Relaxed structures from a DFT study of these cases:
- Ge on In's site with added H near the interface of amorphous Al2O3 on amorphous In3GaZn2O8
- Ge on In's site near the interface of amorphous Al2O3 on amorphous In3GaZn2O8

They can include metastable forms and reference structures, such as a clean host or a free molecule. Learned potentials proposed many of the starting structures, and made any amorphous part.

A periodic cell (Al52Ga10GeHIn29O158Zn20, charge +2), relaxed in r2SCAN:
271
Lattice="11 0 0 0 11 0 0 0 26.1985" pbc="T T T"
O 0.326 10.067 0.22
O 7.535 9.477 0.257
In 8.244 3.523 0.396
In 2.557 3.769 0.637
O 5.55 7.158 0.624
Zn 6.918 0.236 0.814
Zn 3.585 0.354 0.775
O 9.216 5.19 1.027
Ga 5.732 5.274 1.053
In 3.479 7.466 1.113
In 9.394 9.119 1.08
O 5.975 3.207 1.158
O 1.326 7.737 1.176
O 3.854 5.23 1.429
In 0.082 6.045 1.414
Zn 0.056 2.471 1.613
O 9.194 2.253 1.715
O 3.27 9.688 1.746
O 3.291 2.059 1.913
Zn 1.336 9.717 1.959
O 1.039 4.019 2.286
O 5.835 0.129 2.448
O 9.432 7.512 2.424
O 0.861 0.826 2.544
O 8.841 10.54 2.573
Zn 8.44 5.757 2.713
In 5.325 2.145 2.794
O 6.509 5.64 2.784
O 3.956 7.281 3.184
Zn 4.117 5.204 3.422
Ga 10.324 0.15 3.462
Ga 2.324 1.576 3.461
Zn 8.873 2.776 3.521
O 0.561 6.547 3.643
O 0.221 9.479 3.629
In 4.292 9.495 3.566
O 7.166 2.017 3.928
O 9.429 4.546 4.035
Ga 10.185 7.769 4.126
In 7.264 10.732 4.126
O 4.683 3.535 4.227
O 6.146 8.959 4.246
O 3.505 0.393 4.285
In 0.633 4.475 4.332
Zn 2.312 7.151 4.273
O 10.042 1.532 4.601
In 6.388 6.917 4.577
O 2.65 5.326 4.849
O 1.761 2.609 4.888
O 8.526 7.164 5.035
O 2.944 8.742 5.219
Zn 1.18 9.534 5.339
In 6.317 2.92 5.613
O 8.78 10.214 5.623
O 6.825 5.029 5.728
O 6.289 0.558 5.922
O 10.838 8.151 5.919
Zn 4.259 0.564 6.04
In 8.938 5.058 6.064
In 3.147 3.89 6.165
O 0.081 4.866 6.346
O 5.187 6.99 6.323
In 9.157 1.104 6.459
Zn 1.185 1.599 6.503
O 4.535 2.423 6.66
O 8.12 2.993 6.788
In 8.86 8.452 6.836
O 1.264 10.674 6.844
Zn 0.386 6.605 7.062
In 3.848 8.287 7.106
Zn 5.827 5.502 7.354
O 10.645 1.893 7.568
O 4.323 10.345 7.628
O 2.117 2.87 7.727
O 9.336 6.492 7.68
O 1.773 7.788 7.9
In 6.434 10.84 7.885
O 7.162 8.859 8.019
O 4.157 4.761 8.156
Ga 0.913 9.5 8.179
O 8.33 0.602 8.378
In 3.984 2.602 8.723
O 10.161 9.209 8.801
In 7.75 2.79 8.879
O 5.917 1.678 8.963
O 6.787 4.898 9.02
In 0.372 3.08 9.053
Zn 8.64 5.616 9.248
O 4.355 8.069 9.217
O 9.44 3.879 9.691
In 6.507 8.188 9.846
O 1.804 9.738 9.798
In 3.95 10.163 9.818
Zn 2.272 7.628 9.872
O 3.257 1.125 10.037
In 9.301 0.1 10.122
In 4.83 5.237 10.113
Ga 10.118 8.073 10.326
O 10.825 1.441 10.422
O 1.855 3.769 10.372
O 8.433 7.23 10.417
Zn 1.458 0.508 10.619
O 0.521 6.94 10.611
O 5.983 10.121 10.556
O 4.641 3.282 10.763
O 7.945 1.676 10.877
Zn 5.951 1.681 10.963
O 3.25 6.454 11.197
O 5.815 6.697 11.295
O 9.866 9.548 11.502
Ga 2.996 2.753 11.578
In 9.26 2.926 11.845
In 1.38 5.306 11.78
O 3.501 9.136 11.86
Zn 7.877 6.372 12.139
Ge 4.391 7.55 12.2
O 2.11 1.263 12.331
O 10.833 4.032 12.427
O 7.902 4.529 12.537
O 5.271 1.183 12.696
Zn 5.685 10.332 12.673
O 2.877 4.115 12.835
O 5.679 8.454 13.053
O 10.022 1.384 13.292
Ga 9.885 9.027 13.289
O 8.548 7.719 13.381
In 2.366 9.524 13.535
Ga 0.831 1.444 13.608
H 2.844 6.479 13.697
O 0.596 8.363 13.7
O 3.492 7.201 13.785
O 0.956 5.703 13.99
Ga 5.913 1.991 14.202
O 5.665 3.838 14.229
Al 7.503 4.204 14.234
Al 10.99 4.242 14.154
O 7.716 2.407 14.423
Zn 3.813 4.281 14.43
In 7.051 8.45 14.641
O 6.484 10.477 14.617
O 1.319 10.945 14.57
O 0.95 2.887 14.73
O 9.446 9.933 14.839
O 9.434 4.529 14.938
Al 0.673 7.104 14.96
In 9.133 1.065 15.208
O 7.251 5.703 15.312
O 3.046 9.263 15.526
O 10.132 7.245 15.819
O 5.263 1.519 15.92
O 4.022 5.745 15.919
Al 8.938 5.922 15.94
Al 3.646 7.594 15.983
O 5.571 7.643 15.98
O 1.917 6.879 16.158
Al 6.187 0.023 16.268
O 3.029 3.494 16.263
Al 9.735 8.964 16.324
Al 1.861 10.466 16.253
Al 5.753 5.805 16.392
Al 1.217 2.615 16.51
O 8.043 8.465 16.622
O 10.384 2.055 16.674
Al 2.35 5.166 16.69
O 7.851 0.368 16.803
O 2.061 1.107 16.843
O 0.308 9.661 16.907
Al 4.554 2.817 16.955
O 0.644 4.318 16.983
O 5.743 4.139 17.202
Al 9.764 3.544 17.422
O 5.482 9.815 17.355
O 8.866 5.116 17.498
Al 6.524 8.243 17.516
O 8.035 2.849 17.854
O 3.818 7.755 17.876
O 6.607 6.38 17.962
Al 7.254 4.42 18.128
O 2.605 10.208 18.119
Al 7.907 1.192 18.367
O 4.2 2.001 18.447
O 2.526 5.305 18.438
Al 4.11 9.403 18.387
Al 2.529 1.107 18.693
O 1.423 2.575 18.744
Al 0.825 9.604 18.653
Al 2.69 6.951 18.986
Al 1.101 4.369 19.107
O 6.454 0.573 19.171
O 10.205 3.488 19.192
O 1.315 7.996 19.167
O 6.794 8.533 19.257
O 10.137 9.095 19.251
O 9.338 0.864 19.364
O 0.021 5.753 19.439
O 0.829 0.206 19.512
Al 10.89 1.836 19.522
Al 7.193 6.795 19.705
O 7.493 4.744 19.872
Al 10.646 7.44 19.914
Al 5.061 1.536 19.974
Al 9.421 5.04 19.978
O 8.907 6.813 20.03
O 4.514 9.358 20.154
Al 6.362 9.986 20.324
Al 9.454 10.336 20.27
O 3.337 0.857 20.381
O 3.417 6.778 20.568
O 1.826 4.306 20.894
O 5.91 6.389 20.878
O 5.894 2.835 20.963
O 7.955 10.214 21.088
O 0.447 1.897 21.247
Al 6.104 4.636 21.336
Al 4.812 7.759 21.333
O 5.544 0.369 21.398
Al 0.952 0.186 21.453
O 2.06 9.816 21.54
Al 3.774 10.478 21.502
O 9.818 4.639 21.649
O 0.13 7.431 21.626
Al 2.921 5.494 21.661
O 10.41 10.398 21.723
O 6.153 8.793 21.975
Al 1.352 3.092 22.091
O 4.34 4.571 22.213
Al 6.482 1.682 22.311
Al 1.676 8.157 22.402
Al 0.088 5.763 22.546
O 3.601 8.286 22.594
O 8.146 2.281 22.692
Al 7.537 9.576 22.684
O 7.159 4.85 22.832
O 1.866 6.306 22.814
O 2.742 2.403 23.001
Al 8.784 4.069 22.975
O 0.625 4.046 23.333
O 3.953 10.912 23.308
O 0.987 0.414 23.423
Al 10.439 10.012 23.433
Al 4.115 3.393 23.52
O 8.966 8.907 23.488
O 7.004 0.085 23.583
O 5.561 2.384 23.693
O 9.812 5.889 23.799
Al 2.617 0.854 23.885
O 0.72 8.805 23.871
O 4.978 6.442 24.062
Al 6.523 5.763 24.236
Al 4.109 7.905 24.225
Al 8.508 1.491 24.271
Al 9.224 7.382 24.436
Al 5.382 10.801 24.366
O 9.81 0.324 24.576
O 9.313 3.355 24.603
O 7.523 7.117 24.847
O 5.351 9.096 24.829
Al 0.04 3.863 24.962
O 3.982 3.392 25.302
Al 0.497 0.613 25.38
O 2.784 8.038 25.361
O 2.313 0.613 25.562
Al 5.661 2.591 25.599
O 6.562 4.605 25.577
Al 0.991 8.405 25.635
O 7.432 1.785 25.667
O 5.159 0.767 25.846
O 10.238 7.76 25.827
Al 6.518 8.21 25.834
O 0.438 2.344 25.86
O 0.989 4.964 25.97

A periodic cell (Al52Ga10GeHIn29O158Zn20, charge +2), relaxed in r2SCAN:
271
Lattice="11 0 0 0 11 0 0 0 26.1985" pbc="T T T"
O 0.35 10.119 0.211
In 8.287 3.494 0.323
O 7.528 9.447 0.269
In 2.545 3.774 0.6
O 5.57 7.116 0.598
Zn 6.864 0.197 0.8
Zn 3.556 0.38 0.772
Ga 5.745 5.239 1.041
O 9.26 5.171 0.984
In 3.504 7.461 1.097
In 9.402 9.148 1.096
O 5.982 3.196 1.151
O 1.358 7.775 1.184
O 3.867 5.215 1.423
In 0.109 6.078 1.416
Zn 0.058 2.516 1.561
O 9.2 2.249 1.695
O 3.303 9.703 1.733
O 3.321 2.078 1.917
Zn 1.366 9.743 1.939
O 1.063 4.022 2.285
O 9.468 7.507 2.425
O 5.843 0.121 2.466
O 0.888 0.859 2.507
O 8.875 10.544 2.589
Zn 8.47 5.741 2.662
In 5.347 2.146 2.793
O 6.54 5.628 2.77
O 3.999 7.288 3.161
Ga 10.374 0.179 3.428
Ga 2.343 1.587 3.447
Zn 4.155 5.207 3.405
Zn 8.901 2.796 3.492
In 4.342 9.511 3.544
O 0.615 6.561 3.64
O 0.268 9.508 3.63
O 7.203 2.02 3.902
O 9.47 4.561 4.009
Ga 10.237 7.782 4.118
In 7.306 10.733 4.114
O 4.713 3.535 4.241
O 6.197 8.952 4.222
O 3.493 0.385 4.295
In 0.68 4.483 4.318
Zn 2.368 7.162 4.261
O 10.09 1.554 4.572
In 6.456 6.918 4.561
O 1.805 2.611 4.894
O 2.706 5.339 4.855
O 8.585 7.188 5.04
O 3.029 8.735 5.218
Zn 1.269 9.55 5.319
In 6.377 2.914 5.595
O 6.88 5.018 5.699
O 8.789 10.233 5.658
O 6.266 0.554 5.852
O 10.917 8.177 5.907
Zn 4.254 0.572 6.048
In 8.992 5.067 6.037
In 3.217 3.864 6.12
O 0.135 4.865 6.324
In 9.275 1.121 6.442
O 5.327 7.022 6.361
Zn 1.292 1.591 6.524
O 4.608 2.432 6.689
O 8.199 2.97 6.746
In 8.949 8.46 6.836
O 1.463 10.668 6.843
Zn 0.465 6.612 7.022
In 3.943 8.287 7.102
Zn 5.898 5.476 7.344
O 10.762 1.809 7.617
O 9.416 6.5 7.637
O 2.202 2.893 7.732
O 4.41 10.339 7.654
In 6.519 10.858 7.783
O 1.884 7.776 7.877
O 7.282 8.912 8.072
O 4.251 4.795 8.235
Ga 1.086 9.508 8.185
O 8.4 0.606 8.335
In 4.053 2.629 8.756
In 7.817 2.761 8.844
O 10.339 9.24 8.802
O 6.935 4.794 8.926
O 5.962 1.609 8.973
In 0.474 3.059 9.085
Zn 8.757 5.598 9.208
O 4.438 8.072 9.258
O 9.535 3.844 9.655
Zn 2.491 7.557 9.821
O 1.963 9.711 9.834
In 4.078 10.181 9.84
In 6.665 8.21 9.87
In 9.415 0.083 10.05
O 3.33 1.139 10.107
In 5.036 5.203 10.151
Ga 10.384 8.105 10.341
O 10.922 1.419 10.443
O 1.966 3.739 10.404
O 8.766 7.213 10.368
O 0.79 6.961 10.642
Zn 1.532 0.448 10.682
O 8.018 1.635 10.822
O 4.747 3.274 10.789
O 6.028 10.024 10.764
Zn 6.051 1.668 10.982
O 6.388 6.498 11.027
O 3.47 6.478 11.351
O 9.998 9.588 11.479
Ga 3.096 2.67 11.604
In 9.313 2.89 11.795
In 1.499 5.275 11.85
H 6.086 6.939 11.945
Zn 8.3 6.269 12.043
O 3.674 9.349 12.178
O 2.136 1.198 12.411
O 10.864 4.028 12.373
O 7.987 4.483 12.511
Ge 4 7.608 12.61
O 5.261 1.245 12.688
Zn 5.558 10.319 12.7
O 2.911 4.022 12.862
O 5.691 7.646 12.979
O 9.992 1.414 13.284
O 8.535 7.773 13.264
Ga 9.85 9.097 13.272
Ga 0.797 1.493 13.613
O 0.54 8.455 13.709
In 2.277 9.667 13.706
O 0.87 5.71 13.95
Al 10.918 4.268 14.104
O 3.083 7.484 14.054
Ga 5.839 2.132 14.168
O 5.666 3.969 14.194
Al 7.53 4.248 14.215
O 7.656 2.433 14.431
Zn 3.79 4.448 14.424
O 6.228 10.18 14.525
In 7.001 8.209 14.6
O 1.161 0.046 14.702
O 0.884 2.942 14.726
O 9.362 9.97 14.826
O 9.374 4.56 14.897
Al 0.723 7.132 14.899
In 9.095 1.097 15.2
O 7.24 5.791 15.287
O 10.122 7.264 15.749
O 2.956 9.393 15.703
O 5.177 1.501 15.829
O 3.954 5.764 15.913
Al 8.938 5.945 15.95
Al 3.516 7.631 15.952
O 5.49 7.643 15.99
Al 6.06 10.951 16.135
O 1.81 6.869 16.246
O 2.966 3.506 16.271
Al 9.686 8.96 16.28
Al 5.694 5.815 16.384
Al 1.736 10.529 16.369
Al 1.159 2.642 16.484
O 7.999 8.426 16.592
O 7.706 0.365 16.703
O 10.329 2.066 16.664
Al 2.292 5.173 16.719
O 1.992 1.163 16.926
Al 4.489 2.795 16.927
O 0.198 9.693 16.977
O 0.591 4.293 17.066
O 5.7 4.124 17.15
O 5.419 9.827 17.346
Al 9.71 3.521 17.476
O 8.818 5.091 17.476
Al 6.465 8.255 17.496
O 7.973 2.819 17.843
O 3.751 7.77 17.873
O 6.557 6.363 17.953
Al 7.203 4.402 18.108
O 2.511 10.242 18.211
Al 7.827 1.145 18.308
O 4.165 1.989 18.436
Al 4.034 9.42 18.369
O 2.494 5.298 18.465
Al 2.474 1.134 18.749
Al 0.748 9.594 18.722
O 1.36 2.57 18.873
Al 2.644 6.956 18.984
Al 1.072 4.363 19.134
O 6.409 0.541 19.182
O 10.102 3.464 19.249
O 1.257 7.979 19.2
O 6.761 8.526 19.237
O 9.262 0.841 19.333
O 10.084 9.068 19.33
O 10.968 5.721 19.493
O 0.725 0.196 19.595
Al 10.815 1.832 19.585
Al 7.153 6.789 19.682
O 7.445 4.716 19.861
Al 5.019 1.507 19.957
Al 9.368 5.021 20.041
Al 10.598 7.416 19.957
O 8.855 6.789 20.059
O 4.478 9.357 20.144
Al 6.328 9.968 20.32
Al 9.418 10.347 20.297
O 3.309 0.855 20.403
O 3.393 6.779 20.559
O 5.852 2.817 20.935
O 1.804 4.313 20.911
O 5.877 6.377 20.859
O 7.915 10.2 21.103
O 0.366 1.903 21.318
Al 6.062 4.627 21.304
Al 4.784 7.754 21.306
O 5.507 0.343 21.416
Al 0.886 0.189 21.508
Al 3.729 10.449 21.519
O 2.006 9.82 21.564
O 9.741 4.66 21.739
Al 2.913 5.492 21.655
O 0.101 7.404 21.664
O 10.344 10.409 21.779
O 6.135 8.759 21.96
Al 1.348 3.084 22.099
O 4.326 4.555 22.198
Al 6.409 1.675 22.261
Al 1.658 8.153 22.413
Al 0.123 5.751 22.585
O 3.598 8.316 22.578
O 8.099 2.151 22.671
Al 7.529 9.502 22.677
O 7.125 4.779 22.804
O 1.901 6.329 22.818
Al 8.682 3.876 22.914
O 2.744 2.38 22.977
O 0.676 4.07 23.328
O 3.92 10.892 23.337
O 0.962 0.415 23.465
Al 4.104 3.378 23.506
O 8.959 8.851 23.502
Al 10.418 9.978 23.473
O 7.007 -0.001 23.631
O 5.547 2.35 23.678
Al 2.599 0.864 23.903
O 0.717 8.797 23.887
O 10.085 5.918 24.01
O 4.999 6.435 24.024
Al 8.353 1.264 24.235
Al 6.529 5.721 24.213
Al 4.111 7.886 24.201
Al 5.354 10.762 24.376
Al 9.277 7.357 24.491
O 9.768 0.282 24.599
O 9.259 3.443 24.552
O 7.56 7.053 24.838
O 5.365 9.057 24.82
Al 10.95 4.082 24.916
O 3.986 3.391 25.284
Al 0.455 0.701 25.37
O 2.802 8.049 25.353
O 6.551 4.557 25.548
O 2.282 0.741 25.589
Al 5.659 2.592 25.592
Al 1.009 8.438 25.648
O 7.412 1.75 25.658
O 5.145 0.748 25.843
O 0.354 2.454 25.806
Al 6.543 8.166 25.811
O 10.245 7.819 25.883
O 1.03 5.03 25.983

A periodic cell (Al52Ga10GeHIn29O158Zn20, charge +2), relaxed in r2SCAN:
271
Lattice="11 0 0 0 11 0 0 0 26.1985" pbc="T T T"
O 7.527 9.484 0.232
O 0.324 10.072 0.202
In 8.248 3.527 0.375
In 2.543 3.743 0.634
O 5.545 7.154 0.635
Zn 6.94 0.247 0.819
Zn 3.593 0.348 0.767
O 9.218 5.184 1.017
Ga 5.712 5.257 1.048
In 9.389 9.131 1.039
In 3.467 7.452 1.1
O 5.958 3.194 1.159
O 1.317 7.74 1.167
O 3.835 5.213 1.433
In 0.072 6.048 1.381
Zn 0.035 2.446 1.61
O 9.169 2.248 1.712
O 3.25 9.683 1.728
O 3.265 2.042 1.928
Zn 1.316 9.723 1.951
O 1.03 3.982 2.282
O 5.82 0.129 2.431
O 9.393 7.519 2.372
O 8.8 10.553 2.53
O 0.837 0.806 2.561
Zn 8.433 5.749 2.698
In 5.294 2.142 2.797
O 6.504 5.607 2.762
O 3.919 7.262 3.177
Zn 4.031 5.165 3.429
Ga 10.275 0.133 3.453
Ga 2.298 1.558 3.484
Zn 8.811 2.748 3.512
O 0.504 6.515 3.602
O 0.172 9.46 3.601
In 4.233 9.475 3.556
O 7.113 1.991 3.967
O 9.384 4.511 4.022
Ga 10.14 7.755 4.067
In 7.214 10.718 4.11
Zn 2.252 7.118 4.235
O 3.52 0.389 4.278
O 4.637 3.517 4.25
In 0.579 4.442 4.312
O 6.084 8.96 4.263
In 6.317 6.892 4.489
O 10.015 1.526 4.596
O 2.567 5.285 4.843
O 1.704 2.567 4.927
O 8.46 7.116 4.952
O 2.803 8.751 5.165
Zn 1.056 9.543 5.354
O 8.797 10.175 5.508
In 6.257 2.891 5.658
O 6.781 5.006 5.737
O 10.753 8.109 5.877
Zn 4.306 0.49 6.021
O 6.345 0.531 6.025
In 8.885 5.012 6.045
O 4.945 6.876 6.086
In 3.082 3.846 6.175
O 0.025 4.832 6.33
In 9.106 1.035 6.413
Zn 1.042 1.637 6.571
O 4.46 2.342 6.655
In 8.768 8.397 6.718
O 8.066 2.956 6.787
O 1.015 10.689 6.868
Zn 0.284 6.574 7.035
In 3.729 8.198 6.996
Zn 5.71 5.57 7.255
O 4.29 10.214 7.542
O 10.462 2.017 7.617
O 9.258 6.463 7.657
O 2.056 2.826 7.799
O 7.07 8.749 7.83
O 1.641 7.775 7.869
In 6.404 10.751 8.002
O 4.115 4.683 8.069
Ga 0.806 9.481 8.202
O 8.374 0.428 8.379
In 3.999 2.547 8.713
In 8.033 2.518 8.85
O 10.085 9.176 8.878
O 6.031 1.785 8.986
O 6.511 5.751 9.028
In 0.342 3.13 9.118
O 4.217 7.826 9.086
Zn 8.527 5.607 9.229
In 6.444 7.841 9.581
O 9.336 3.916 9.711
In 3.876 9.964 9.663
Zn 2.068 7.566 9.825
O 1.743 9.679 9.814
O 3.385 0.965 9.923
In 4.537 5.422 10.017
In 9.403 0.018 10.147
O 5.978 9.899 10.186
O 10.899 1.4 10.391
O 1.773 3.934 10.428
Ga 10.022 8.041 10.386
O 8.386 7.166 10.532
Zn 1.597 0.569 10.585
O 0.381 6.875 10.638
O 4.543 3.406 10.707
O 8.013 1.585 10.91
Zn 5.961 1.942 10.959
O 3.043 6.57 11.23
O 5.618 6.711 11.431
Ga 2.941 2.987 11.632
O 9.855 9.511 11.57
In 1.256 5.397 11.946
O 3.716 9.252 11.874
In 9.203 2.775 12.081
Zn 5.582 10.368 12.115
Ge 4.266 7.521 12.248
O 2.174 1.429 12.271
Zn 8.136 6.273 12.278
H 6.725 8.249 12.357
O 10.786 3.921 12.546
O 5.404 1.151 12.596
O 7.937 4.478 12.685
O 2.864 4.295 12.893
O 6.051 8.662 12.912
O 10.121 1.254 13.366
Ga 9.952 9.025 13.352
O 8.578 7.732 13.468
Ga 0.941 1.443 13.617
In 2.501 9.422 13.623
O 0.646 8.377 13.751
O 3.6 7.479 13.853
O 0.728 5.711 14.014
O 5.624 3.587 14.24
Ga 6.003 1.673 14.266
Al 7.338 4.079 14.301
Al 10.982 4.167 14.282
O 7.797 2.323 14.371
Zn 3.883 4.334 14.439
O 1.472 10.944 14.535
In 7.182 8.75 14.741
O 1.026 2.853 14.78
O 6.45 10.698 14.772
O 9.412 9.898 14.9
Al 0.698 7.104 15
In 9.227 1.062 15.306
O 9.555 4.361 15.309
O 7.292 5.571 15.364
O 3.139 9.315 15.634
O 4.117 5.77 15.879
O 10.158 7.245 15.886
Al 3.734 7.607 15.86
O 5.689 7.69 15.938
Al 8.96 5.909 16.02
O 5.324 1.564 16.059
O 1.993 6.878 16.12
O 3.078 3.535 16.284
Al 1.94 10.495 16.266
Al 5.811 5.855 16.427
Al 9.789 8.959 16.419
Al 6.233 0.111 16.489
Al 1.305 2.632 16.578
O 10.475 2.04 16.748
Al 2.422 5.198 16.688
O 8.091 8.506 16.705
O 2.157 1.123 16.849
O 7.951 0.372 16.892
O 0.369 9.698 16.895
Al 4.589 2.878 16.998
O 0.717 4.353 16.986
Al 9.82 3.631 17.292
O 5.763 4.197 17.258
O 5.525 9.812 17.424
O 8.904 5.208 17.633
Al 6.552 8.256 17.554
O 8.08 2.902 17.783
O 3.882 7.739 17.85
O 6.634 6.428 17.983
Al 7.289 4.447 18.154
O 2.642 10.232 18.16
Al 7.969 1.279 18.405
O 2.581 5.324 18.434
Al 4.122 9.381 18.387
O 4.213 2.07 18.492
Al 2.575 1.13 18.71
O 1.471 2.6 18.711
Al 0.877 9.638 18.652
Al 2.734 6.971 18.966
O 6.476 0.641 19.135
O 10.252 3.529 19.123
Al 1.129 4.399 19.072
O 1.356 8.024 19.15
O 10.166 9.128 19.211
O 6.83 8.553 19.294
O 9.364 0.921 19.409
O 0.074 5.794 19.426
O 0.85 0.241 19.496
Al 10.919 1.882 19.48
Al 7.228 6.82 19.734
O 7.504 4.764 19.893
Al 9.461 5.067 19.907
Al 10.679 7.469 19.898
Al 5.08 1.576 19.985
O 8.945 6.841 20.027
O 4.534 9.374 20.157
Al 6.38 10.012 20.322
Al 9.479 10.362 20.256
O 3.355 0.886 20.401
O 3.444 6.803 20.559
O 1.85 4.324 20.875
O 5.938 6.419 20.9
O 5.915 2.863 20.974
O 7.978 10.241 21.078
O 0.472 1.926 21.218
Al 6.128 4.66 21.34
Al 4.831 7.785 21.331
Al 0.972 0.216 21.433
O 5.577 0.394 21.379
O 2.078 9.837 21.529
Al 3.792 10.496 21.495
O 9.839 4.657 21.6
Al 2.939 5.513 21.642
O 0.147 7.467 21.612
O 10.438 10.408 21.704
O 6.163 8.827 21.987
Al 1.369 3.116 22.073
O 4.356 4.596 22.212
Al 6.5 1.709 22.313
Al 1.692 8.176 22.388
Al 0.095 5.78 22.506
O 3.612 8.294 22.594
O 8.165 2.3 22.684
Al 7.556 9.602 22.674
O 7.178 4.864 22.837
O 1.871 6.318 22.792
O 2.753 2.428 22.996
Al 8.819 4.105 22.953
O 0.623 4.058 23.315
O 3.975 10.933 23.295
O 1.002 0.439 23.409
Al 10.455 10.023 23.411
Al 4.125 3.417 23.518
O 8.98 8.918 23.472
O 7.017 0.102 23.581
O 5.571 2.405 23.693
O 9.801 5.898 23.75
Al 2.635 0.874 23.873
O 0.739 8.826 23.859
O 4.984 6.44 24.086
Al 6.532 5.763 24.24
Al 4.11 7.903 24.222
Al 8.518 1.504 24.257
Al 9.223 7.387 24.41
Al 5.395 10.799 24.363
O 9.821 0.334 24.557
O 9.326 3.37 24.594
O 7.529 7.12 24.848
O 5.342 9.097 24.832
Al 0.054 3.856 24.947
O 3.98 3.393 25.302
Al 0.51 0.616 25.356
O 2.781 8.028 25.353
O 2.326 0.615 25.549
Al 5.66 2.587 25.596
O 6.561 4.604 25.583
Al 0.994 8.41 25.619
O 7.44 1.791 25.658
O 5.165 0.768 25.839
O 10.246 7.756 25.797
Al 6.51 8.205 25.832
O 0.447 2.342 25.858
O 0.992 4.959 25.962
